Al2Cu2S2TeSe (Cm)

Al2Cu2S2TeSe was built from ScCuSSe (C2/m; itself a constructed crystal) by replacing 50% of the Se by Te in an ordered pattern, then replacing Sc by Al.

Method
We optimised the atoms and lattice with plane-wave HSE06 in our DFT code, keeping the symmetry. For comparison we relaxed it with r2SCAN (our DFT code), r2SCAN+SOC (our DFT code) and the machine-learned potential MACE-MPA-0.

Computing times, on virtual CPUs of a shared AMD EPYC server
Method | k-points | One run
HSE06 (our DFT code) | 4×3×4 | 1.9 min on 1 CPU
r2SCAN (our DFT code) | 7×4×7 | 1.8 min on 1 CPU
r2SCAN+SOC (our DFT code) | 7×4×7 | 2.2 min on 2 CPUs
DD-RSH-CAM (VASP) | 4×2×4 | not given
MACE-MPA-0 | n/a | under 1 s on 1 CPU
One run is the wall time to compute the 8-atom cell from scratch, at fixed geometry with those k-points, plus any analysis of its bands, orbitals and charges, which differs between methods. One run of DD-RSH-CAM (VASP) leaves out the run for its permittivity. Semilocal runs correct the energies, forces and stresses of HSE06 (our DFT code) for a coarse k-mesh, and a single run's time leaves them out.

The formation energy's elemental references include the S8 molecule. The HSE06 k-mesh is coarse, which can put its gap about 0.05 eV off.

Structure
The crystal is monoclinic (Cm). Its primitive cell in extended XYZ format, in Å:
8
Lattice="0 3.6994 0 -2.6523 0 5.8772 7.0865 -1.8497 0.3351" pbc="T T T"
S 3.218 0 4.139
S 1.227 1.85 2.158
Al 2.928 0 1.805
Al 1.578 1.85 4.473
Cu -0.29 0 2.012
Cu 4.726 1.85 3.937
Te -0.28 0 4.994
Se 4.629 1.85 1.331

Properties
Property | HSE06 | r2SCAN | r2SCAN+SOC | MACE-MPA-0
Band gap (eV) | 0.97 | 0.52 | 0.49 | n/a
Formation energy (eV/atom) | −0.640 | −0.592 | −0.589 | −0.496
Volume per atom (Å³) | 19.67 | 19.59 | 19.59 | 20.70
Harmonic-mean electron mass (m_e) | n/a | 0.403 | 0.395 | n/a
Highest TO phonon at Γ (cm⁻¹) | 394 | 383 | n/a | 361

GAM in the program VASP disagrees on the formation energy, giving −0.044 eV/atom. PBEsol in our DFT code disagrees on the band gap, giving 0.15 eV.

Stability
At 0 K, HSE06 finds no imaginary vibration at the zone centre, though MACE-MPA-0 finds it unstable against strain.